Relaxed structures from a DFT study of H2 adsorbed on Mo(110) precovered with 10.7 H per nm²

They can include metastable forms and reference structures, such as a clean host or a free molecule. Learned potentials proposed many of the starting structures, and made any amorphous part.

A slab (H14Mo64), relaxed in rev-vdW-DF2 with the first 32 atoms held:
78
Lattice="10.9074 0 0 -3.6358 10.2836 0 0 0 22.5" pbc="T T F"
Mo 0 0 6
Mo 2.727 0 6
Mo 5.454 0 6
Mo 8.181 0 6
Mo -0.909 2.571 6
Mo 1.818 2.571 6
Mo 4.545 2.571 6
Mo 7.272 2.571 6
Mo -1.818 5.142 6
Mo 0.909 5.142 6
Mo 3.636 5.142 6
Mo 6.363 5.142 6
Mo -2.727 7.713 6
Mo 0 7.713 6
Mo 2.727 7.713 6
Mo 5.454 7.713 6
Mo 0.909 1.285 8.226
Mo 3.636 1.285 8.226
Mo 6.363 1.285 8.226
Mo 9.089 1.285 8.226
Mo 0 3.856 8.226
Mo 2.727 3.856 8.226
Mo 5.454 3.856 8.226
Mo 8.181 3.856 8.226
Mo -0.909 6.427 8.226
Mo 1.818 6.427 8.226
Mo 4.545 6.427 8.226
Mo 7.272 6.427 8.226
Mo -1.818 8.998 8.226
Mo 0.909 8.998 8.226
Mo 3.636 8.998 8.226
Mo 6.363 8.998 8.226
Mo 7.285 2.575 10.446
Mo 1.818 10.269 10.446
Mo 8.176 0.003 10.463
Mo -0.903 2.567 10.468
Mo 1.831 2.563 10.462
Mo 4.567 2.555 10.464
Mo -1.814 5.136 10.46
Mo 0.918 5.136 10.456
Mo 3.647 5.132 10.462
Mo 6.373 5.141 10.459
Mo -2.724 7.71 10.462
Mo 0.007 7.711 10.46
Mo 2.732 7.709 10.468
Mo 5.459 7.708 10.463
Mo -3.63 10.28 10.463
Mo -0.904 10.274 10.459
Mo 3.691 1.238 12.627
Mo 9.09 1.28 12.639
Mo 5.517 3.82 12.626
Mo 8.232 3.842 12.632
Mo 0.044 3.85 12.642
Mo -0.841 6.379 12.648
Mo 1.838 6.388 12.642
Mo 0.939 8.954 12.632
Mo 3.641 8.998 12.638
Mo 6.422 1.243 12.685
Mo 0.947 1.253 12.655
Mo 2.751 3.839 12.66
Mo 4.588 6.403 12.654
Mo 7.312 6.396 12.661
Mo -1.776 8.97 12.662
Mo 6.372 8.991 12.657
H 2.245 0.352 13.736
H 10.377 0.368 13.732
H 1.315 2.939 13.745
H 4.056 2.917 13.725
H 9.509 2.93 13.723
H 3.121 5.494 13.745
H 5.87 5.479 13.736
H 8.606 5.499 13.749
H -0.498 8.05 13.749
H 2.225 8.055 13.723
H 4.929 8.091 13.732
H 7.672 8.072 13.729
H 5.921 1.068 14.525
H 6.419 1.761 14.529

A slab (H14Mo64), relaxed in rev-vdW-DF2 with the first 32 atoms held:
78
Lattice="10.9074 0 0 -3.6358 10.2836 0 0 0 22.5" pbc="T T F"
Mo 0 0 6
Mo 2.727 0 6
Mo 5.454 0 6
Mo 8.181 0 6
Mo -0.909 2.571 6
Mo 1.818 2.571 6
Mo 4.545 2.571 6
Mo 7.272 2.571 6
Mo -1.818 5.142 6
Mo 0.909 5.142 6
Mo 3.636 5.142 6
Mo 6.363 5.142 6
Mo -2.727 7.713 6
Mo 0 7.713 6
Mo 2.727 7.713 6
Mo 5.454 7.713 6
Mo 0.909 1.285 8.226
Mo 3.636 1.285 8.226
Mo 6.363 1.285 8.226
Mo 9.089 1.285 8.226
Mo 0 3.856 8.226
Mo 2.727 3.856 8.226
Mo 5.454 3.856 8.226
Mo 8.181 3.856 8.226
Mo -0.909 6.427 8.226
Mo 1.818 6.427 8.226
Mo 4.545 6.427 8.226
Mo 7.272 6.427 8.226
Mo -1.818 8.998 8.226
Mo 0.909 8.998 8.226
Mo 3.636 8.998 8.226
Mo 6.363 8.998 8.226
Mo 7.284 2.578 10.446
Mo 1.819 10.267 10.441
Mo 8.172 0.003 10.47
Mo -0.901 2.563 10.462
Mo 1.83 2.563 10.463
Mo 4.57 2.554 10.465
Mo 0.916 5.139 10.463
Mo 3.649 5.131 10.462
Mo 6.372 5.142 10.459
Mo 9.09 5.138 10.463
Mo -2.724 7.711 10.466
Mo 0.005 7.711 10.462
Mo 2.736 7.708 10.46
Mo 5.46 7.708 10.461
Mo -3.629 10.279 10.463
Mo -0.903 10.274 10.46
Mo 3.689 1.235 12.625
Mo 9.102 1.296 12.628
Mo 5.523 3.828 12.63
Mo 8.224 3.847 12.627
Mo 1.845 6.395 12.632
Mo 0.957 8.937 12.62
Mo 3.614 8.993 12.604
Mo 6.424 1.242 12.688
Mo 0.95 1.255 12.658
Mo 0.05 3.823 12.668
Mo 2.776 3.817 12.658
Mo -0.859 6.399 12.673
Mo 4.557 6.422 12.658
Mo 7.308 6.396 12.66
Mo -1.775 8.968 12.666
Mo 6.37 8.996 12.653
H 2.248 0.352 13.741
H 10.379 0.375 13.726
H 4.071 2.908 13.734
H 9.486 2.948 13.748
H 3.125 5.498 13.739
H 5.851 5.492 13.731
H 4.908 8.097 13.719
H 7.664 8.08 13.729
H 1.327 2.921 13.757
H 0.408 5.491 13.761
H 8.59 5.51 13.752
H -0.494 8.064 13.761
H 6.483 1.746 14.539
H 6.025 1.029 14.554

A slab (H14Mo64), relaxed in rev-vdW-DF2 with the first 32 atoms held:
78
Lattice="10.9074 0 0 -3.6358 10.2836 0 0 0 22.5" pbc="T T F"
Mo 0 0 6
Mo 2.727 0 6
Mo 5.454 0 6
Mo 8.181 0 6
Mo -0.909 2.571 6
Mo 1.818 2.571 6
Mo 4.545 2.571 6
Mo 7.272 2.571 6
Mo -1.818 5.142 6
Mo 0.909 5.142 6
Mo 3.636 5.142 6
Mo 6.363 5.142 6
Mo -2.727 7.713 6
Mo 0 7.713 6
Mo 2.727 7.713 6
Mo 5.454 7.713 6
Mo 0.909 1.285 8.226
Mo 3.636 1.285 8.226
Mo 6.363 1.285 8.226
Mo 9.089 1.285 8.226
Mo 0 3.856 8.226
Mo 2.727 3.856 8.226
Mo 5.454 3.856 8.226
Mo 8.181 3.856 8.226
Mo -0.909 6.427 8.226
Mo 1.818 6.427 8.226
Mo 4.545 6.427 8.226
Mo 7.272 6.427 8.226
Mo -1.818 8.998 8.226
Mo 0.909 8.998 8.226
Mo 3.636 8.998 8.226
Mo 6.363 8.998 8.226
Mo 7.28 2.574 10.445
Mo 1.821 10.272 10.443
Mo 8.178 0 10.461
Mo -0.903 2.563 10.468
Mo 1.831 2.559 10.461
Mo 4.566 2.558 10.457
Mo -1.814 5.138 10.463
Mo 0.918 5.135 10.46
Mo 3.652 5.133 10.462
Mo 6.367 5.141 10.464
Mo -2.723 7.711 10.46
Mo 0.006 7.71 10.463
Mo 2.738 7.707 10.47
Mo 5.459 7.712 10.463
Mo -3.633 10.278 10.461
Mo -0.905 10.279 10.464
Mo 3.684 1.245 12.622
Mo 9.099 1.289 12.627
Mo 2.789 3.81 12.637
Mo 5.504 3.819 12.631
Mo 8.221 3.851 12.621
Mo 0.928 8.962 12.62
Mo 3.636 8.998 12.636
Mo 0.964 1.258 12.659
Mo 6.385 1.275 12.665
Mo 0.055 3.835 12.664
Mo -0.865 6.397 12.668
Mo 1.858 6.382 12.664
Mo 4.59 6.386 12.659
Mo 7.319 6.406 12.663
Mo -1.783 8.962 12.664
Mo 6.366 8.997 12.655
H 2.252 0.341 13.737
H 10.38 0.377 13.724
H 9.494 2.935 13.724
H 3.151 5.471 13.748
H 5.887 5.474 13.735
H 2.217 8.064 13.722
H 4.924 8.088 13.725
H 7.652 8.088 13.744
H 1.342 2.92 13.751
H 0.405 5.498 13.77
H 8.591 5.509 13.755
H -0.512 8.062 13.756
H 6.715 0.954 14.512
H 6.135 1.596 14.524

A slab (H14Mo64), relaxed in rev-vdW-DF2 with the first 32 atoms held:
78
Lattice="10.9074 0 0 -3.6358 10.2836 0 0 0 22.5" pbc="T T F"
Mo 0 0 6
Mo 2.727 0 6
Mo 5.454 0 6
Mo 8.181 0 6
Mo -0.909 2.571 6
Mo 1.818 2.571 6
Mo 4.545 2.571 6
Mo 7.272 2.571 6
Mo -1.818 5.142 6
Mo 0.909 5.142 6
Mo 3.636 5.142 6
Mo 6.363 5.142 6
Mo -2.727 7.713 6
Mo 0 7.713 6
Mo 2.727 7.713 6
Mo 5.454 7.713 6
Mo 0.909 1.285 8.226
Mo 3.636 1.285 8.226
Mo 6.363 1.285 8.226
Mo 9.089 1.285 8.226
Mo 0 3.856 8.226
Mo 2.727 3.856 8.226
Mo 5.454 3.856 8.226
Mo 8.181 3.856 8.226
Mo -0.909 6.427 8.226
Mo 1.818 6.427 8.226
Mo 4.545 6.427 8.226
Mo 7.272 6.427 8.226
Mo -1.818 8.998 8.226
Mo 0.909 8.998 8.226
Mo 3.636 8.998 8.226
Mo 6.363 8.998 8.226
Mo -0.905 2.568 10.467
Mo 1.827 2.567 10.458
Mo 4.549 2.568 10.467
Mo 7.281 2.567 10.458
Mo -1.811 5.134 10.458
Mo 0.919 5.135 10.457
Mo 3.643 5.135 10.458
Mo 6.372 5.135 10.457
Mo -2.723 7.71 10.467
Mo 0.009 7.709 10.457
Mo 2.731 7.71 10.467
Mo 5.463 7.708 10.457
Mo -3.629 10.276 10.457
Mo -0.899 10.277 10.457
Mo 1.825 10.277 10.458
Mo 4.555 10.277 10.456
Mo 0.974 1.24 12.633
Mo 6.428 1.239 12.633
Mo 3.648 1.257 12.637
Mo 9.103 1.258 12.636
Mo 0.031 3.854 12.637
Mo 5.485 3.854 12.637
Mo -0.844 6.381 12.633
Mo 1.831 6.399 12.638
Mo 4.61 6.381 12.633
Mo 7.284 6.399 12.638
Mo -1.787 8.996 12.638
Mo 3.667 8.995 12.636
Mo 2.757 3.836 12.67
Mo 8.21 3.836 12.67
Mo 0.938 8.977 12.669
Mo 6.392 8.978 12.67
H 4.946 0.346 13.733
H 10.399 0.347 13.735
H 1.322 2.933 13.734
H 4.053 2.919 13.728
H 6.776 2.935 13.733
H 9.505 2.919 13.729
H 3.13 5.489 13.734
H 8.584 5.489 13.734
H -0.496 8.074 13.734
H 2.235 8.062 13.728
H 4.958 8.075 13.734
H 7.688 8.061 13.728
H 7.372 0.647 15.969
H 7.1 0.832 16.646

A slab (H14Mo64), relaxed in rev-vdW-DF2 with the first 32 atoms held:
78
Lattice="10.9074 0 0 -3.6358 10.2836 0 0 0 22.5" pbc="T T F"
Mo 0 0 6
Mo 2.727 0 6
Mo 5.454 0 6
Mo 8.181 0 6
Mo -0.909 2.571 6
Mo 1.818 2.571 6
Mo 4.545 2.571 6
Mo 7.272 2.571 6
Mo -1.818 5.142 6
Mo 0.909 5.142 6
Mo 3.636 5.142 6
Mo 6.363 5.142 6
Mo -2.727 7.713 6
Mo 0 7.713 6
Mo 2.727 7.713 6
Mo 5.454 7.713 6
Mo 0.909 1.285 8.226
Mo 3.636 1.285 8.226
Mo 6.363 1.285 8.226
Mo 9.089 1.285 8.226
Mo 0 3.856 8.226
Mo 2.727 3.856 8.226
Mo 5.454 3.856 8.226
Mo 8.181 3.856 8.226
Mo -0.909 6.427 8.226
Mo 1.818 6.427 8.226
Mo 4.545 6.427 8.226
Mo 7.272 6.427 8.226
Mo -1.818 8.998 8.226
Mo 0.909 8.998 8.226
Mo 3.636 8.998 8.226
Mo 6.363 8.998 8.226
Mo -0.902 2.56 10.456
Mo 1.828 2.564 10.457
Mo 4.552 2.564 10.455
Mo 7.283 2.564 10.454
Mo -1.809 5.143 10.476
Mo 0.911 5.141 10.462
Mo 3.64 5.138 10.465
Mo 6.372 5.137 10.456
Mo -2.717 7.703 10.458
Mo 0.008 7.702 10.464
Mo 2.735 7.707 10.455
Mo 5.463 7.708 10.454
Mo -3.632 10.281 10.466
Mo -0.898 10.28 10.455
Mo 1.821 10.279 10.466
Mo 4.554 10.278 10.457
Mo 0.939 1.284 12.639
Mo 6.393 1.284 12.633
Mo 0.061 3.801 12.626
Mo 2.744 3.829 12.634
Mo 5.518 3.812 12.63
Mo 8.192 3.821 12.638
Mo 4.575 6.426 12.636
Mo -1.753 8.968 12.616
Mo 0.929 8.977 12.635
Mo 3.7 8.951 12.632
Mo 6.382 8.971 12.637
Mo 3.664 1.265 12.671
Mo 9.123 1.265 12.671
Mo -0.868 6.439 12.684
Mo 1.864 6.414 12.66
Mo 7.29 6.401 12.654
H 10.412 0.349 13.732
H 2.23 0.361 13.737
H 4.962 0.353 13.729
H 7.686 0.36 13.726
H 4.041 2.919 13.733
H 9.484 2.92 13.742
H 0.464 5.456 13.693
H 3.147 5.497 13.728
H 5.864 5.504 13.732
H 8.567 5.458 13.71
H 2.214 8.067 13.741
H 7.678 8.052 13.724
H -0.634 7.09 15.138
H -1.208 6.606 15.268

A slab (H14Mo64), relaxed in rev-vdW-DF2 with the first 32 atoms held:
78
Lattice="10.9074 0 0 -3.6358 10.2836 0 0 0 22.5" pbc="T T F"
Mo 0 0 6
Mo 2.727 0 6
Mo 5.454 0 6
Mo 8.181 0 6
Mo -0.909 2.571 6
Mo 1.818 2.571 6
Mo 4.545 2.571 6
Mo 7.272 2.571 6
Mo -1.818 5.142 6
Mo 0.909 5.142 6
Mo 3.636 5.142 6
Mo 6.363 5.142 6
Mo -2.727 7.713 6
Mo 0 7.713 6
Mo 2.727 7.713 6
Mo 5.454 7.713 6
Mo 0.909 1.285 8.226
Mo 3.636 1.285 8.226
Mo 6.363 1.285 8.226
Mo 9.089 1.285 8.226
Mo 0 3.856 8.226
Mo 2.727 3.856 8.226
Mo 5.454 3.856 8.226
Mo 8.181 3.856 8.226
Mo -0.909 6.427 8.226
Mo 1.818 6.427 8.226
Mo 4.545 6.427 8.226
Mo 7.272 6.427 8.226
Mo -1.818 8.998 8.226
Mo 0.909 8.998 8.226
Mo 3.636 8.998 8.226
Mo 6.363 8.998 8.226
Mo -0.897 2.562 10.46
Mo 1.829 2.562 10.456
Mo 4.557 2.561 10.456
Mo 7.284 2.561 10.457
Mo -1.809 5.139 10.466
Mo 0.921 5.135 10.456
Mo 3.643 5.137 10.464
Mo 6.376 5.137 10.458
Mo -2.717 7.701 10.456
Mo 0.017 7.708 10.467
Mo 2.733 7.707 10.462
Mo 5.466 7.704 10.458
Mo -3.63 10.28 10.465
Mo -0.893 10.276 10.458
Mo 1.822 10.273 10.477
Mo 4.56 10.279 10.458
Mo 0.946 1.277 12.639
Mo 6.403 1.286 12.641
Mo 0.066 3.811 12.639
Mo 2.742 3.823 12.637
Mo 5.517 3.811 12.637
Mo 8.196 3.823 12.637
Mo -0.878 6.414 12.636
Mo 4.582 6.421 12.638
Mo -1.77 8.947 12.623
Mo 3.709 8.956 12.632
Mo 6.377 8.965 12.642
Mo 3.669 1.276 12.656
Mo 9.122 1.26 12.673
Mo 1.853 6.386 12.661
Mo 7.303 6.405 12.672
Mo 0.917 8.952 12.689
H 10.422 0.344 13.73
H 2.244 0.364 13.728
H 4.986 0.386 13.709
H 7.686 0.367 13.746
H 4.038 2.915 13.737
H 9.496 2.912 13.735
H 0.41 5.51 13.746
H 3.149 5.479 13.727
H 5.872 5.501 13.739
H 8.6 5.483 13.73
H 2.283 8.024 13.702
H 7.672 8.054 13.742
H 0.168 8.632 15.022
H 0.739 9.031 15.342
